Relaxed structures: Fd-3m MgAl2O4(110) on Pm-3m BaZrO3(110)

1 cell of MgAl2O4(110) on 2 of BaZrO3(110), with [1-10] along [1-10]; the film is strained by +4.1% and +4.1% in the plane and −1.9% along its normal. The learned potential PET-MAD placed the film on the substrate, for up to three pairs of terminations. DFT then relaxed up to 6 Å on each side of the interface, with the rest of the substrate held and the rest of the film rigid, and the same atoms of each slab alone.

The interface (28 Al, 14 Ba, 14 Mg, 98 O and 14 Zr atoms), relaxed in r2SCAN+rVV10:
168
Lattice="0 5.9322 0 -8.3894 0 0 0 0 53.76" pbc="T T F"
O -6.289 4.788 6.797
O -2.095 4.788 6.797
O -8.386 2.798 7.739
O -4.192 2.798 7.739
Ba -8.388 0.053 7.791
Ba -4.193 0.053 7.791
Zr -6.291 3.191 7.864
Zr -2.096 3.191 7.864
O -6.291 1.334 9.185
O -2.096 1.334 9.185
O -6.294 4.259 9.511
O -2.099 4.259 9.511
Zr -6.292 0.036 10.795
Zr -2.097 0.036 10.795
Ba -4.194 2.973 10.841
Ba 0.001 2.973 10.841
O -4.194 5.914 10.793
O 0.001 5.914 10.793
O -6.292 1.483 12.293
O -2.097 1.483 12.293
O -6.292 4.449 12.293
O -2.097 4.449 12.293
Ba -4.195 0 13.776
Ba 0 0 13.776
Zr -6.292 2.966 13.776
O -4.195 2.966 13.776
Zr -2.097 2.966 13.776
O 0 2.966 13.776
O -6.292 1.483 15.259
O -2.097 1.483 15.259
O -6.292 4.449 15.259
O -2.097 4.449 15.259
Zr -6.292 0 16.742
O -4.195 0 16.742
Zr -2.097 0 16.742
O 0 0 16.742
Ba -4.195 2.966 16.742
Ba 0 2.966 16.742
O -6.292 1.483 18.225
O -2.097 1.483 18.225
O -6.292 4.449 18.225
O -2.097 4.449 18.225
Ba -4.195 0 19.708
Ba 0 0 19.708
Zr -6.292 2.966 19.708
O -4.195 2.966 19.708
Zr -2.097 2.966 19.708
O 0 2.966 19.708
O -6.292 1.483 21.191
O -2.097 1.483 21.191
O -6.292 4.449 21.191
O -2.097 4.449 21.191
O -0.008 0.07 22.641
Ba -8.374 2.943 22.615
Ba -4.207 2.964 22.646
O -4.189 5.865 22.636
Zr -6.272 0.009 22.69
Zr -2.116 0.01 22.684
O -6.47 4.346 24.025
O -1.925 4.377 24.111
O -6.257 1.433 24.202
O -2.132 1.426 24.247
Ba -0.008 5.809 25.451
Zr -6.21 3.047 25.609
Zr -2.144 3.022 25.617
O -4.178 3.05 25.562
O -8.374 2.711 25.783
Ba -4.234 5.886 26.187
O -6.468 4.667 26.836
O -1.96 4.574 27.049
O -6.438 1.798 27.269
O -1.855 1.885 27.387
Al -8.224 2.162 27.52
Mg -7.245 5.069 28.598
O -3.877 0.57 28.731
O -0.072 0.758 28.688
Mg -5.09 2.151 28.72
O -0.054 3.439 28.736
Al -2.072 3.654 28.677
Al -2.036 0.74 28.835
O -3.898 3.677 28.816
O -2.066 5.131 29.854
O -1.826 2.174 29.985
Al -4.138 5.095 29.974
Al -8.288 2.164 30.157
O -6.347 2.163 30.225
O -6.076 5.125 30.172
O -4.25 0.506 31.461
Al -6.182 0.677 31.475
O -8.155 0.843 31.489
Mg -3.133 2.179 31.473
O -8.149 3.488 31.495
Al -6.184 3.652 31.485
O -4.256 3.829 31.495
Mg -0.91 5.125 31.467
O -6.327 2.171 32.734
O -6.077 5.135 32.734
Al -8.298 2.169 32.871
Al -4.104 5.135 32.871
O -1.881 2.169 33.007
O -2.131 5.136 33.007
O -3.959 0.517 34.268
Al -2.007 0.686 34.268
O -0.053 0.855 34.269
Mg -5.107 2.168 34.269
O -0.051 3.486 34.268
Al -2.008 3.652 34.269
O -3.964 3.818 34.268
Mg -7.296 5.137 34.269
O -1.882 2.169 35.531
O -2.132 5.137 35.531
Al -8.299 2.169 35.667
Al -4.104 5.135 35.667
O -6.326 2.17 35.803
O -6.076 5.135 35.803
O -4.245 0.52 37.065
Al -6.202 0.686 37.065
O -8.158 0.852 37.064
Mg -3.101 2.171 37.066
O -8.154 3.484 37.065
Al -6.202 3.652 37.065
O -4.248 3.821 37.065
Mg -0.912 5.134 37.065
O -6.327 2.171 38.327
O -6.077 5.135 38.327
Al -8.298 2.169 38.463
Al -4.104 5.135 38.464
O -1.881 2.169 38.6
O -2.131 5.136 38.599
O -3.959 0.517 39.861
Al -2.007 0.686 39.861
O -0.053 0.855 39.861
Mg -5.107 2.168 39.861
O -0.051 3.486 39.861
Al -2.008 3.652 39.862
O -3.964 3.818 39.861
Mg -7.296 5.137 39.862
O -1.882 2.169 41.123
O -2.132 5.137 41.123
Al -8.299 2.169 41.26
Al -4.104 5.135 41.26
O -6.326 2.17 41.396
O -6.076 5.135 41.396
O -4.254 0.503 42.643
O -8.141 0.834 42.624
Mg -3.189 2.17 42.614
O -8.14 3.504 42.624
O -4.254 3.838 42.644
Al -6.159 0.69 42.655
Al -6.159 3.649 42.654
Mg -0.937 5.135 42.671
Al -8.257 2.169 43.93
O -6.341 2.17 43.934
O -1.823 2.169 44.015
O -6.066 5.135 43.969
Al -4.154 5.137 44.226
O -2.065 5.137 44.359
Al -2.105 0.844 45.278
Al -2.105 3.496 45.277
Mg -7.403 5.134 45.337
O -3.89 0.651 45.355
O -0.12 0.791 45.356
O -0.125 3.549 45.351
O -3.889 3.69 45.353
Mg -5.17 2.171 45.694
Al -8.32 2.172 46.541
O -1.765 2.169 46.609
O -6.686 2.183 46.973

The strained slab of Fd-3m MgAl2O4(110) alone (28 Al, 14 Mg and 56 O atoms), relaxed in r2SCAN+rVV10:
98
Lattice="0 5.9322 0 -8.3894 0 0 0 0 33.6" pbc="T T F"
O -6.696 2.172 6.892
Al -8.331 2.17 7.318
O -1.773 2.169 7.251
Mg -5.174 2.169 8.155
O -3.897 0.647 8.511
O -0.125 0.798 8.514
O -0.126 3.54 8.515
O -3.897 3.691 8.511
Mg -7.414 5.134 8.528
Al -2.118 0.846 8.582
Al -2.117 3.491 8.582
O -2.066 5.135 9.504
Al -4.155 5.135 9.639
O -1.831 2.168 9.846
Al -8.259 2.168 9.923
O -6.341 2.168 9.931
O -6.075 5.135 9.893
O -4.258 0.498 11.219
Al -6.163 0.691 11.208
O -8.143 0.836 11.236
O -8.143 3.5 11.236
Al -6.163 3.646 11.209
O -4.257 3.839 11.218
Mg -0.937 5.134 11.191
Mg -3.193 2.168 11.253
O -6.328 2.17 12.469
O -6.078 5.134 12.469
Al -8.3 2.168 12.605
Al -4.106 5.134 12.605
O -1.883 2.168 12.741
O -2.133 5.135 12.741
O -3.961 0.516 14.003
Al -2.009 0.685 14.003
O -0.055 0.854 14.003
Mg -5.108 2.166 14.003
O -0.052 3.485 14.003
Al -2.009 3.651 14.004
O -3.965 3.817 14.002
Mg -7.298 5.136 14.004
O -1.884 2.168 15.265
O -2.134 5.136 15.265
Al -8.301 2.168 15.402
Al -4.105 5.134 15.402
O -6.327 2.169 15.538
O -6.078 5.134 15.538
O -4.247 0.519 16.799
Al -6.204 0.685 16.8
O -8.16 0.851 16.799
Mg -3.103 2.17 16.8
O -8.155 3.482 16.799
Al -6.203 3.651 16.799
O -4.25 3.82 16.8
Mg -0.914 5.133 16.799
O -6.328 2.17 18.061
O -6.078 5.134 18.061
Al -8.3 2.168 18.198
Al -4.106 5.134 18.198
O -1.883 2.168 18.334
O -2.133 5.135 18.334
O -3.961 0.516 19.596
Al -2.009 0.685 19.596
O -0.055 0.854 19.596
Mg -5.108 2.166 19.596
O -0.052 3.485 19.596
Al -2.009 3.651 19.596
O -3.965 3.817 19.595
Mg -7.298 5.136 19.597
O -1.884 2.168 20.858
O -2.134 5.136 20.858
Al -8.301 2.168 20.994
Al -4.105 5.134 20.994
O -6.327 2.169 21.13
O -6.078 5.134 21.13
Mg -3.191 2.169 22.349
O -4.256 0.501 22.378
Al -6.161 0.689 22.39
O -8.142 0.833 22.359
O -8.142 3.502 22.359
Al -6.161 3.647 22.389
O -4.256 3.836 22.379
Mg -0.939 5.133 22.406
Al -8.259 2.167 23.665
O -6.343 2.169 23.668
O -1.824 2.168 23.75
O -6.067 5.134 23.704
Al -4.156 5.136 23.961
O -2.067 5.136 24.094
Al -2.107 0.843 25.013
Al -2.107 3.495 25.012
O -3.892 0.65 25.089
O -0.121 0.79 25.09
O -0.127 3.547 25.085
O -3.891 3.688 25.088
Mg -7.405 5.133 25.072
Mg -5.172 2.17 25.428
Al -8.322 2.171 26.276
O -1.766 2.168 26.343
O -6.688 2.182 26.708
